Relaxed surfaces of Ta7Cu3O19 (P63/m)

Miller indices refer to the conventional cell with roughly a = 6.2 Å, c = 20.2 Å. A slab's termination, or an adsorbate's site, needn't be the most stable one. Unless it was free, the lattice is the bulk crystal's, which may come from another functional.

A (11-23) slab (24 Cu, 152 O and 56 Ta atoms), relaxed in r2SCAN+U with the first 92 atoms held:
232
Lattice="10.7943 0 0 5.3972 22.2769 0 0 0 27.9121" pbc="T T F"
Ta 8.985 0.621 11.651
Ta 12.603 11.691 11.8
O 7.663 4.717 11.913
O 10.332 4.72 11.907
O 5.86 15.848 11.928
O 8.529 15.851 11.922
O 1.557 2.547 11.984
Ta 5.238 11.582 12.034
Ta 9.144 11.575 12.05
O 10.623 17.994 11.977
O 5.802 2.429 12.24
O 12.593 22.191 12.273
O 7.2 11.358 12.395
O 12.756 13.487 12.414
O 10.794 0.383 12.49
Ta 5.397 7.869 12.518
Cu 10.794 7.869 12.518
O 10.794 15.355 12.545
Cu 8.096 19.008 12.518
Cu 13.493 19.008 12.518
O 8.833 2.252 12.621
O 3.594 4.381 12.64
O 4.992 13.31 12.795
O 14.392 15.824 12.762
Ta 1.65 4.164 12.986
Ta 5.556 4.157 13.001
O 3.132 11.022 13.122
O 11.257 11.019 13.128
O 9.238 13.192 13.051
O 5.568 20.022 13.058
O 7.663 22.164 13.113
O 10.332 22.167 13.107
Ta 8.985 4.048 13.236
Ta 12.603 15.118 13.384
O 5.568 6.147 13.51
O 12.115 19.798 13.542
O 6.889 8.632 13.601
Ta 5.238 15.01 13.618
Ta 9.144 15.002 13.634
O 8.995 10.399 13.687
O 9.303 19.674 13.811
O 14.389 21.828 13.84
Cu 2.699 7.216 13.932
Cu 8.096 7.216 13.932
O 4.077 8.508 13.87
O 5.397 10.868 13.904
Cu 5.397 18.354 13.932
Ta 10.794 18.354 13.932
O 10.794 3.563 13.96
O 12.115 5.923 13.993
O 7.2 14.88 14.023
O 12.286 17.034 14.053
O 7.196 4.032 14.176
Ta 5.556 21.698 14.245
Ta 12.444 21.706 14.229
O 9.303 5.799 14.262
O 9.474 16.91 14.321
O 10.623 8.284 14.354
Ta 8.985 21.59 14.479
Ta 7.206 10.383 14.628
O 2.265 3.409 14.741
O 4.935 3.412 14.735
O 6.954 1.239 14.813
O 11.257 14.541 14.757
O 13.926 14.544 14.75
O 5.226 16.686 14.805
Ta 3.747 10.267 14.878
Ta 10.635 10.275 14.862
O 0.405 1.121 15.068
O 7.196 20.884 15.101
O 12.597 10.05 15.224
O 7.359 12.179 15.242
Cu 5.397 6.562 15.346
Ta 10.794 6.562 15.346
Cu 8.096 17.7 15.346
Cu 13.493 17.7 15.346
O 10.794 21.353 15.318
O 3.436 0.945 15.45
O 5.397 14.048 15.374
O 8.991 3.073 15.468
O 10.389 12.003 15.624
O 8.995 14.517 15.591
Ta 10.953 2.849 15.83
Ta 7.047 2.856 15.814
O 3.841 11.885 15.879
O 10.965 18.714 15.887
O 13.06 20.857 15.941
O 15.729 20.86 15.935
O 5.86 9.711 15.957
O 8.529 9.714 15.951
Ta 3.588 2.741 16.064
Ta 7.206 13.81 16.212
O 4.519 3.031 6.96
O 1.623 2.456 7.391
O 6.672 0.731 7.569
O 4.011 0.41 7.854
O 9.22 2.065 8.041
O 8.815 13.213 8.018
Ta 3.534 2.244 8.139
O 5.333 13.38 8.061
O 12.329 20.362 8.068
O 12.098 8.703 8.255
O 6.927 11.082 8.329
Ta 10.776 21.336 8.342
Cu 2.808 9.699 8.402
O 9.515 20.009 8.363
Cu 7.964 9.63 8.466
O 4.07 10.989 8.514
Ta 7.331 2.038 8.616
O 9.307 8.44 8.648
Ta 11.034 2.297 8.659
O 10.57 11.08 8.703
O 12.726 12.953 8.815
Ta 7.004 12.88 8.854
O 7.132 3.959 8.971
Ta 3.74 12.765 9.097
O 11.001 4.03 9.239
O 2.016 6.126 9.215
O 5.278 6.08 9.198
Ta 10.232 12.846 9.212
O 1.808 1.289 9.447
Ta 10.794 9.24 9.395
Cu 5.563 9.983 9.444
Cu 8.081 20.512 9.426
Cu 13.583 20.598 9.391
O 3.435 3.748 9.482
O 5.432 1.815 9.588
O 7.198 14.792 9.601
O 5.327 16.855 9.677
O 10.563 14.767 9.766
O 8.981 5.849 9.916
O 8.911 17.028 9.853
Ta 3.555 5.517 10.04
Ta 6.929 5.469 10.119
O 3.847 14.564 10.131
O 7.799 1.164 10.232
Ta 10.882 5.674 10.277
O 8.59 12.471 10.315
O 10.937 21.384 10.288
O 10.412 1.307 10.365
O 5.887 12.398 10.403
Ta 7.059 16.381 10.46
O 6.687 21.066 10.597
O 11.003 7.587 10.685
O 12.325 10.068 10.754
Ta 10.342 16.271 10.814
Ta 14.586 16.253 10.806
O 12.657 16.463 10.79
O 14.752 20.99 10.839
Cu 2.726 8.595 10.944
Cu 8.147 8.57 10.887
O 3.538 11.951 10.9
Cu 10.727 19.628 10.991
O 9.499 9.929 11.082
O 10.851 12.326 11.059
O 3.552 0.842 11.17
O 5.402 4.807 11.163
O 6.775 7.272 11.217
O 6.87 18.404 11.202
Ta 5.421 19.704 11.216
Ta 1.601 0.792 11.27
Ta 5.395 0.848 11.26
O 1.793 5.307 11.403
O 3.938 7.176 11.398
O 14.832 18.315 11.384
O 5.23 9.639 11.515
O 12.412 7.352 16.182
Cu 2.932 5.984 16.31
Cu 7.906 6.195 16.284
O 11.049 4.789 16.424
Ta 3.702 13.671 16.407
O 3.677 9.019 16.479
O 12.589 13.513 16.532
Ta 10.694 13.696 16.458
O 6.782 18.433 16.538
O 14.639 18.33 16.707
Cu 10.836 17.137 16.786
O 6.944 4.585 16.878
O 9.532 7.127 16.864
O 10.835 9.42 16.912
O 6.939 15.69 16.895
O 5.359 2.39 16.979
Ta 5.354 16.857 17.017
Ta 6.622 20.279 16.959
Ta 10.95 20.437 17.023
O 1.848 2.523 17.107
O 3.884 15.61 17.132
O 3.681 4.438 17.198
O 9.123 20.276 17.197
Ta 14.2 20.092 17.283
O 5.31 6.765 17.372
Cu 12.729 15.737 17.393
O 10.72 15.504 17.533
Cu 8.788 15.992 17.481
O 7.647 2.005 17.622
O 10.282 2.04 17.553
Ta 12.788 8.718 17.634
Ta 9.012 8.947 17.552
O 8.699 13.129 17.577
O 5.78 13.192 17.578
Ta 5.281 9.004 17.74
Ta 5.382 4.933 17.866
O 7.05 21.958 17.91
Cu 11.51 5.861 18.007
O 7.191 8.458 18.002
O 12.484 19.712 18.087
O 11.087 22.204 18.139
O 5.249 19.916 18.161
O 12.745 10.565 18.272
O 11.123 13.073 18.394
O 3.33 13.239 18.398
O 14.356 21.818 18.364
Ta 1.568 1.357 18.64
Ta 6.05 1.677 18.745
O 3.711 8.469 18.718
O 5.466 10.624 18.711
O 11.943 7.551 18.759
O 5.558 16.965 18.805
Ta 9.149 1.238 18.883
O 9.045 10.307 18.873
O 5.635 3.586 19.236
Ta 9.484 12.171 19.204
Ta 4.942 12.463 19.227
O 3.218 1.594 19.284
Ta 12.624 12.018 19.34
Cu 5.692 15.359 19.749
O 10.815 1.29 19.876
O 7.516 1.449 19.964
O 11.122 11.64 20.351
O 3.406 11.841 20.366
O 8.542 12.892 20.449
O 5.707 13.603 20.377

A (10-14) slab (18 Cu, 114 O and 42 Ta atoms), relaxed in r2SCAN+U with the first 68 atoms held:
174
Lattice="6.2321 0 0 0 29.5794 0 0 0 25.9607" pbc="T T F"
O 4.076 2.793 11.14
O 3.883 26.145 11.132
Cu 1.558 1.003 11.244
Cu 4.674 1.003 11.244
O 0.664 14.127 11.232
Cu 1.558 15.792 11.244
Cu 4.674 15.792 11.244
O 2.452 17.458 11.256
O 5.272 28.792 11.349
O 5.465 5.439 11.357
Ta 5.113 20.043 11.602
O 3.781 7.86 11.748
Ta 1.119 5.021 11.82
O 3.116 5.231 11.811
O 3.116 20.02 11.811
Ta 1.136 10.453 11.906
O 0.767 19.554 11.989
O 1.75 22.354 12.025
Ta 5.371 25.127 12.014
O 1.575 25.167 12.048
O 1.623 27.953 12.135
O 3.116 10.604 12.285
O 5.458 10.04 12.364
O 4.609 12.914 12.369
O 0 3.564 12.664
Ta 4.252 3.933 12.839
O 5.147 21.513 12.812
O 0.664 0.906 12.907
Ta 2.255 18.607 12.948
O 4.691 18.576 12.906
O 5.272 15.571 13.024
O 3.89 24.197 12.956
Ta 0 13.823 13.089
Cu 3.116 13.823 13.089
Ta 0 28.612 13.089
Cu 3.116 28.612 13.089
O 2.342 3.448 13.222
Ta 3.977 9.039 13.23
O 0.96 12.075 13.154
O 1.541 9.07 13.273
Ta 1.98 23.713 13.339
O 5.568 26.74 13.271
O 1.085 6.132 13.366
O 0 24.081 13.515
O 1.623 14.732 13.81
O 0.774 17.606 13.814
O 3.116 17.041 13.893
O 4.609 29.272 14.043
O 4.657 2.479 14.13
Ta 0.861 2.519 14.164
O 4.482 5.292 14.153
O 5.465 8.092 14.189
Ta 5.096 17.192 14.273
O 3.116 7.625 14.368
O 2.451 19.786 14.43
O 3.116 22.415 14.368
Ta 5.113 22.624 14.358
Ta 1.119 7.603 14.576
O 0.767 22.206 14.821
O 0.96 28.433 14.829
O 3.78 10.188 14.922
Cu 1.558 11.853 14.934
Cu 4.674 11.853 14.934
O 5.568 13.519 14.946
Cu 1.558 26.643 14.934
Cu 4.674 26.643 14.934
O 2.349 1.5 15.046
O 2.156 24.853 15.039
O 3.785 9.236 6.683
O 2.46 29.242 6.948
O 2.356 3.038 7.533
Cu 1.497 4.644 7.51
O 3.588 18.025 7.486
Cu 4.585 19.534 7.452
O 5.466 21.119 7.726
O 0.234 23.57 7.693
O 0.781 6.276 7.863
O 0.13 8.931 7.892
O 3.671 23.271 7.937
O 1.2 11.297 8.013
O 5.809 13.624 8.141
Cu 0.665 19.87 8.091
Ta 4.462 8.983 8.244
O 2.472 13.738 8.18
Cu 5.506 5.128 8.271
Ta 1.926 23.943 8.319
O 4.723 26.233 8.329
Ta 1.835 29.204 8.544
O 4.84 2.258 8.642
Ta 4.163 14.316 8.667
O 0.034 28.558 8.7
O 1.338 16.938 8.772
O 3.024 7.709 8.929
Ta 5.149 22.488 8.95
Ta 3.246 3.041 9.128
Ta 1.018 7.753 9.051
Ta 1.061 12.601 9.097
O 1.941 25.658 9.085
O 3.792 4.949 9.153
Ta 2.921 17.756 9.178
O 2.117 19.619 9.308
Cu 0.107 2.974 9.449
O 4.136 10.458 9.365
O 4.133 16.088 9.394
Cu 6.054 17.78 9.402
O 2.271 1.181 9.518
Ta 4.956 27.435 9.544
O 5.344 7.438 9.637
O 2.964 28.024 9.629
O 1.722 22.84 9.68
O 3.824 21.613 10.08
O 4.144 13.372 10.159
O 4.668 18.791 10.16
O 6.226 21.181 10.278
O 1.563 3.643 10.434
Ta 3.825 6.473 10.417
O 1.623 6.442 10.535
O 1.211 9.177 10.537
O 6.128 11.631 10.54
O 2.255 11.86 10.577
Ta 1.959 21.047 10.618
O 5.444 23.917 10.603
O 0.033 26.487 10.663
Ta 2.03 26.516 10.788
Ta 4.215 11.554 10.946
Ta 1.993 16.093 15.184
Ta 4.219 1.139 15.356
Ta 4.232 6.569 15.539
O 6.208 1.198 15.556
O 0.065 15.998 15.594
O 0.777 3.731 15.714
O 3.918 15.865 15.719
Ta 2.269 21.172 15.721
O 4.986 18.412 15.785
O 4.611 21.273 15.78
O 2.269 6.117 16.022
O 2.079 14.253 16.01
O 4.845 24.006 15.962
O 6.135 6.474 16.166
O 1.405 8.886 16.189
O 4.243 4.713 16.385
Ta 1.295 0.195 16.616
O 0.741 20.342 16.584
O 3.285 29.195 16.585
Ta 3.241 9.758 16.657
O 1.899 17.348 16.738
Ta 2.981 24.483 16.684
O 4.105 26.356 16.762
O 3.941 7.984 16.861
Cu 6.14 9.816 16.939
O 2.047 11.46 16.871
Ta 5.065 19.78 16.949
Cu 0.114 24.701 16.887
Ta 0.999 5.038 16.974
O 2.552 22.704 16.996
O 4.274 2.084 17.108
Ta 5.197 15.048 17.069
O 3.116 19.965 17.328
Ta 2.081 13.3 17.488
O 0.002 28.632 17.473
Ta 4.435 28.003 17.626
O 4.531 10.47 17.732
O 1.716 25.281 17.745
O 1.5 1.403 17.845
Ta 4.176 3.79 17.866
O 0.419 13.929 18.018
O 3.744 13.974 18.006
Ta 1.63 18.723 17.98
O 5.298 16.381 18.142
O 2.426 4.482 18.223
O 5.853 4.533 18.373
O 5.975 19.154 18.465
O 3.902 27.907 19.257
O 2.325 18.269 19.483

A (10-12) slab (18 Cu, 114 O and 42 Ta atoms), relaxed in r2SCAN+U with the first 69 atoms held:
174
Lattice="6.2321 0 0 0 22.9213 0 0 0 29.1322" pbc="T T F"
O 0 0.921 11.663
O 3.116 12.382 11.663
O 2.342 8.058 11.923
Ta 1.119 12.427 11.868
O 3.883 0.87 12.16
O 4.482 10.104 12.211
O 0.664 5.55 12.443
O 1.623 2.904 12.528
O 2.156 16.93 12.594
O 5.567 21.374 12.569
O 3.89 19.111 12.687
O 1.493 14.204 12.829
O 0 18.602 12.944
O 4.657 7.433 13.095
Ta 0.861 7.482 13.114
Ta 0 3.836 13.219
Cu 3.116 3.836 13.219
Ta 4.252 11.725 13.183
Cu 0 15.296 13.219
Ta 3.116 15.296 13.219
O 1.575 0.239 13.342
Ta 5.371 0.19 13.323
Ta 1.98 18.867 13.255
O 0 11.99 13.493
O 4.739 16.389 13.608
O 2.342 11.481 13.75
O 4.076 13.662 13.843
O 4.609 4.767 13.91
O 0.665 9.219 13.869
O 5.568 2.121 13.994
O 1.75 20.489 14.226
O 2.349 6.801 14.278
O 3.89 22.534 14.514
Ta 5.113 18.165 14.57
O 0 6.75 14.774
O 3.116 18.211 14.774
O 0.96 4.226 14.924
Ta 4.235 6.555 14.851
Ta 0.861 10.813 14.893
O 4.657 10.856 14.922
Ta 1.98 22.198 15.033
O 2.452 15.606 15.075
O 0.767 17.827 15.094
O 0 22.604 15.08
O 5.147 19.947 15.242
Cu 1.558 2.565 15.599
Cu 4.674 2.565 15.599
Cu 1.558 14.025 15.599
Cu 4.674 14.025 15.599
O 4.201 8.104 15.957
O 3.116 5.447 16.118
O 2.349 10.224 16.105
O 0.664 12.445 16.124
Ta 1.136 5.853 16.166
O 2.156 0.904 16.275
Ta 2.255 17.238 16.306
O 4.691 17.195 16.276
Ta 5.113 21.496 16.348
O 0 9.84 16.424
O 3.116 21.301 16.424
Ta 4.235 9.886 16.629
O 5.458 5.517 16.684
O 0.767 21.249 16.921
O 1.366 7.562 16.972
O 3.78 3.008 17.205
O 4.739 0.362 17.289
O 2.451 18.832 17.33
O 5.272 14.388 17.355
O 0.774 16.57 17.448
O 0.755 14.234 7.141
O 2.262 2.846 7.235
O 4.072 6.28 7.322
O 3.484 8.853 7.391
O 5.159 17.355 7.525
O 5.341 19.816 7.661
Cu 5.803 6.885 7.814
Cu 3.491 18.333 7.811
O 3.396 21.662 7.908
Cu 4.202 15.918 8.091
O 0.781 21.894 8.066
O 1.892 19.189 8.433
Ta 3.007 7.147 8.488
O 1.49 10.553 8.529
O 1.064 7.771 8.568
Ta 3.363 10.29 8.569
Ta 0.03 18.415 8.658
Ta 5.162 21.491 8.674
O 3.993 12.041 8.826
Ta 1.037 14.705 8.778
O 3.046 14.669 8.789
Ta 2.399 3.374 8.855
O 4.445 3.512 9.007
O 2.085 5.361 8.983
O 1.063 16.671 9
Ta 2.097 21.083 9.155
O 5.105 0.444 9.262
O 5.117 9.647 9.529
O 5.475 14.456 9.496
O 0.683 2.666 9.664
Cu 4.976 5.201 9.714
O 2.834 9.029 9.924
Ta 0.693 9.353 9.859
O 0.177 20.434 9.856
O 4.143 6.929 10.058
Ta 3.941 13.534 10.134
O 3.066 2.021 10.194
Ta 5.161 2.058 10.209
O 1.555 13.282 10.153
O 4.053 20.692 10.165
O 5.381 18.192 10.306
O 1.98 22.453 10.513
Cu 1.169 5.505 10.625
Cu 1.689 16.921 10.764
O 1.049 10.608 11.226
O 6.216 8.069 11.314
O 5.437 12.708 11.416
Ta 4.171 8.388 11.46
O 3.681 14.939 11.478
Ta 5.487 19.769 11.52
Ta 2.03 1.058 11.578
O 1.507 19.654 11.584
O 5.19 3.43 11.693
O 4.623 11.686 17.652
Ta 1.202 9.211 17.849
Cu 0.022 1.247 17.942
Ta 3.111 1.27 17.892
O 1.652 5.007 17.916
Ta 3.936 5.043 17.904
Ta 0.018 12.778 17.877
Ta 5.193 16.513 17.947
Ta 2.355 20.581 18.086
O 4.573 20.663 18.119
Cu 3.093 12.71 18.216
O 3.167 9.338 18.251
O 3.242 15.992 18.366
O 1.48 2.277 18.542
O 1.016 11.163 18.553
O 5.582 8.989 18.67
O 1.592 13.819 18.737
O 2.41 22.508 18.787
O 3.954 6.673 18.885
O 5.052 18.073 18.895
O 5.498 4.331 19.046
O 0.833 19.959 19.27
O 1.536 7.992 19.429
Ta 1.149 3.946 19.531
O 3.135 4.172 19.655
O 6.126 15.69 19.655
O 3.814 1.629 19.825
O 5.593 12.876 19.913
Ta 2.207 15.365 19.891
Ta 5.115 19.851 19.877
Cu 0.795 22.461 19.853
Ta 4.234 8.341 19.954
Cu 2.214 10.933 19.98
O 3.14 19.851 19.954
Cu 4.66 0.116 20.383
Cu 4.613 11.409 20.388
Ta 4.587 3.191 20.644
O 2.041 17.079 20.632
O 5.545 21.52 20.716
O 0.261 2.865 20.843
O 1.068 5.445 20.822
O 3.609 9.964 20.798
Ta 5.618 14.448 20.885
O 3.705 14.834 20.923
Ta 1.265 7.248 21.029
Ta 1.621 18.914 20.975
O 5.712 8.004 21.165
O 5.943 18.843 21.277
O 3.021 7.558 21.522
O 1.096 14.517 21.555
O 4.017 3.484 22.246
O 2.205 19.393 22.522

A (10-12) slab (18 Cu, 114 O and 42 Ta atoms), relaxed in r2SCAN+U with the first 69 atoms held:
174
Lattice="6.2321 0 0 0 22.9213 0 0 0 29.1322" pbc="T T F"
O 0 0.921 11.663
O 3.116 12.382 11.663
O 2.342 8.058 11.923
Ta 1.119 12.427 11.868
O 3.883 0.87 12.16
O 4.482 10.104 12.211
O 0.664 5.55 12.443
O 1.623 2.904 12.528
O 2.156 16.93 12.594
O 5.567 21.374 12.569
O 3.89 19.111 12.687
O 1.493 14.204 12.829
O 0 18.602 12.944
O 4.657 7.433 13.095
Ta 0.861 7.482 13.114
Ta 0 3.836 13.219
Cu 3.116 3.836 13.219
Ta 4.252 11.725 13.183
Cu 0 15.296 13.219
Ta 3.116 15.296 13.219
O 1.575 0.239 13.342
Ta 5.371 0.19 13.323
Ta 1.98 18.867 13.255
O 0 11.99 13.493
O 4.739 16.389 13.608
O 2.342 11.481 13.75
O 4.076 13.662 13.843
O 4.609 4.767 13.91
O 0.665 9.219 13.869
O 5.568 2.121 13.994
O 1.75 20.489 14.226
O 2.349 6.801 14.278
O 3.89 22.534 14.514
Ta 5.113 18.165 14.57
O 0 6.75 14.774
O 3.116 18.211 14.774
O 0.96 4.226 14.924
Ta 4.235 6.555 14.851
Ta 0.861 10.813 14.893
O 4.657 10.856 14.922
Ta 1.98 22.198 15.033
O 2.452 15.606 15.075
O 0.767 17.827 15.094
O 0 22.604 15.08
O 5.147 19.947 15.242
Cu 1.558 2.565 15.599
Cu 4.674 2.565 15.599
Cu 1.558 14.025 15.599
Cu 4.674 14.025 15.599
O 4.201 8.104 15.957
O 3.116 5.447 16.118
O 2.349 10.224 16.105
O 0.664 12.445 16.124
Ta 1.136 5.853 16.166
O 2.156 0.904 16.275
Ta 2.255 17.238 16.306
O 4.691 17.195 16.276
Ta 5.113 21.496 16.348
O 0 9.84 16.424
O 3.116 21.301 16.424
Ta 4.235 9.886 16.629
O 5.458 5.517 16.684
O 0.767 21.249 16.921
O 1.366 7.562 16.972
O 3.78 3.008 17.205
O 4.739 0.362 17.289
O 2.451 18.832 17.33
O 5.272 14.388 17.355
O 0.774 16.57 17.448
O 0.763 14.235 7.136
O 2.262 2.844 7.234
O 4.076 6.275 7.326
O 3.484 8.849 7.391
O 5.166 17.351 7.539
O 5.322 19.797 7.667
Cu 5.806 6.88 7.819
Cu 3.518 18.345 7.811
O 3.391 21.658 7.909
Cu 4.232 15.911 8.123
O 0.774 21.882 8.064
O 1.907 19.185 8.437
Ta 3.01 7.146 8.489
O 1.491 10.551 8.526
O 1.067 7.769 8.57
Ta 3.364 10.289 8.567
Ta 0.046 18.42 8.674
Ta 5.156 21.49 8.677
O 3.989 12.042 8.825
Ta 1.038 14.704 8.775
O 3.047 14.676 8.789
Ta 2.398 3.372 8.855
O 4.443 3.509 9.008
O 2.086 5.359 8.984
O 1.067 16.672 8.999
Ta 2.094 21.084 9.162
O 5.103 0.435 9.268
O 5.121 9.65 9.522
O 5.468 14.467 9.481
O 0.68 2.662 9.661
Cu 4.977 5.198 9.719
O 0.175 20.415 9.845
O 2.837 9.031 9.924
Ta 0.694 9.351 9.858
O 4.143 6.927 10.06
O 1.562 13.285 10.148
Ta 3.935 13.532 10.136
O 3.064 2.019 10.194
Ta 5.16 2.057 10.211
O 4.053 20.692 10.167
O 5.386 18.186 10.313
O 1.975 22.454 10.512
Cu 1.172 5.505 10.626
Cu 1.692 16.917 10.765
O 1.05 10.61 11.223
O 6.216 8.07 11.313
O 5.441 12.715 11.405
Ta 4.171 8.387 11.463
O 3.68 14.94 11.473
Ta 5.487 19.767 11.527
Ta 2.029 1.061 11.583
O 1.504 19.659 11.582
O 5.191 3.429 11.69
O 4.621 11.68 17.649
Cu 0.022 1.246 17.945
Ta 3.111 1.268 17.895
O 1.651 5.006 17.915
Ta 3.935 5.042 17.905
Ta 1.2 9.213 17.852
Ta 0.014 12.781 17.876
Ta 5.189 16.516 17.952
Ta 2.357 20.577 18.086
O 4.575 20.666 18.117
O 3.168 9.334 18.249
Cu 3.094 12.711 18.187
O 3.21 16.036 18.256
O 1.48 2.279 18.54
O 1.018 11.16 18.546
O 5.581 8.987 18.671
O 1.592 13.827 18.676
O 2.409 22.512 18.785
O 3.953 6.672 18.884
O 5.042 18.081 18.897
O 5.497 4.331 19.047
O 0.834 19.964 19.267
O 1.537 7.992 19.431
Ta 1.149 3.946 19.531
O 3.135 4.172 19.655
O 6.124 15.711 19.653
O 3.813 1.63 19.827
Ta 2.192 15.391 19.819
O 5.621 12.859 19.921
Ta 5.119 19.851 19.879
Cu 0.797 22.46 19.851
Ta 4.231 8.342 19.954
Cu 2.219 10.943 19.973
O 3.141 19.871 19.957
Cu 4.663 0.118 20.383
Cu 4.622 11.408 20.4
Ta 4.587 3.192 20.645
O 2.061 17.101 20.583
O 5.549 21.523 20.715
O 0.261 2.865 20.843
O 1.068 5.446 20.821
O 3.607 9.966 20.794
O 3.725 14.85 20.77
Ta 5.643 14.44 20.885
Ta 1.263 7.249 21.03
Ta 1.629 18.918 20.973
O 5.71 8.004 21.164
O 5.95 18.848 21.278
O 3.02 7.559 21.522
O 1.159 14.523 21.473
O 4.018 3.487 22.246
O 2.225 19.367 22.525

A (10-10) slab (12 Cu, 76 O and 28 Ta atoms), relaxed in r2SCAN+U with the first 44 atoms held:
116
Lattice="6.2321 0 0 0 20.2205 0 0 0 25.6943" pbc="T T F"
O 5.147 5.055 11.122
O 5.465 13.225 11.064
O 5.465 17.105 11.064
O 4.739 1.147 11.356
Ta 5.113 3.167 11.368
Ta 5.113 6.943 11.368
O 4.739 8.963 11.356
Cu 0 0 11.527
Ta 3.116 0 11.527
O 3.116 3.304 11.527
O 3.116 6.807 11.527
Cu 0 10.11 11.527
Ta 3.116 10.11 11.527
O 3.116 13.414 11.527
O 3.116 16.917 11.527
O 1.493 11.257 11.698
Ta 1.119 13.277 11.686
Ta 1.119 17.053 11.686
O 1.493 19.073 11.698
O 1.085 15.165 11.932
O 0.767 3.115 11.989
O 0.767 6.995 11.989
O 4.076 11.257 12.847
O 4.076 19.073 12.847
O 2.452 1.147 13.018
O 2.452 8.963 13.018
O 4.482 15.165 13.083
Ta 4.252 13.277 13.177
Ta 4.252 17.053 13.177
O 4.691 3.115 13.33
Ta 2.255 3.167 13.336
Ta 2.255 6.943 13.336
O 4.691 6.995 13.33
O 0 12.897 13.326
O 0 17.433 13.326
O 2.451 5.055 13.488
O 2.342 13.225 13.792
O 2.342 17.105 13.792
Cu 1.558 0 14.225
Cu 4.674 0 14.225
Cu 1.558 10.11 14.225
Cu 4.674 10.11 14.225
O 0.774 3.115 14.658
O 0.774 6.995 14.658
O 1.043 15.395 7.234
O 5.098 1.622 7.332
O 5.372 5.104 7.395
O 1.019 19.056 7.431
O 5.384 8.751 7.571
O 1.333 3.188 7.914
O 1.361 6.937 7.872
O 3.099 17.217 7.869
Ta 5.607 3.209 8.011
Ta 5.697 6.928 7.991
O 2.779 12.882 8.002
Ta 1.152 17.314 7.956
Ta 1.111 13.737 8.071
O 5.613 12.939 8.338
Cu 4.56 0.17 8.531
O 5.543 17.181 8.527
Cu 1.531 0.078 8.699
Cu 4.532 10.033 8.672
Cu 0.651 9.444 8.966
O 3.941 6.881 9.137
O 3.914 3.299 9.165
O 3.957 15.084 9.493
Ta 4.116 13.247 9.615
Ta 3.974 17.119 9.593
Ta 2.069 3.156 9.748
O 0.004 2.762 9.788
Ta 2.129 6.895 9.793
O 0.049 7.208 9.785
O 1.322 13.988 9.821
O 1.607 17.15 9.781
O 3.817 19.148 9.945
O 1.755 5.053 9.95
O 3.782 11.214 9.987
O 2.195 1.176 10.131
O 2.154 8.934 10.147
O 4.73 13.382 15.085
O 0.589 15.248 15.118
O 4.657 16.981 15.129
O 3.1 2.87 15.229
Ta 0.861 17.092 15.158
Ta 5.089 3.087 15.286
Ta 5.159 6.886 15.32
O 3.146 7.081 15.277
Ta 0.925 13.328 15.271
O 0.67 19.123 15.344
O 4.937 4.968 15.403
O 0.675 11.386 15.461
O 5.173 0.987 15.714
O 5.017 8.93 15.659
O 1.502 9.075 16.329
O 2.477 13.408 16.377
O 2.349 17.069 16.404
Ta 1.678 3.272 16.633
Cu 2.997 10.157 16.738
Ta 1.798 7.05 16.799
Ta 6.122 10.116 16.821
O 2.021 5.054 16.925
Ta 4.342 13.325 16.9
Ta 4.133 16.989 16.946
Ta 5.772 19.66 16.87
O 6.036 3.091 16.97
O 6.066 6.943 17.005
O 6.228 13.411 17.048
O 6.062 17.579 17.001
O 4.393 11.402 17.07
O 4.213 15.238 17.609
O 4.043 18.924 17.582
Cu 2.865 0.277 17.784
O 2.502 2.158 17.771
O 0.666 0.014 18.07
O 2.703 7.485 18.202
O 0.098 10.045 18.527
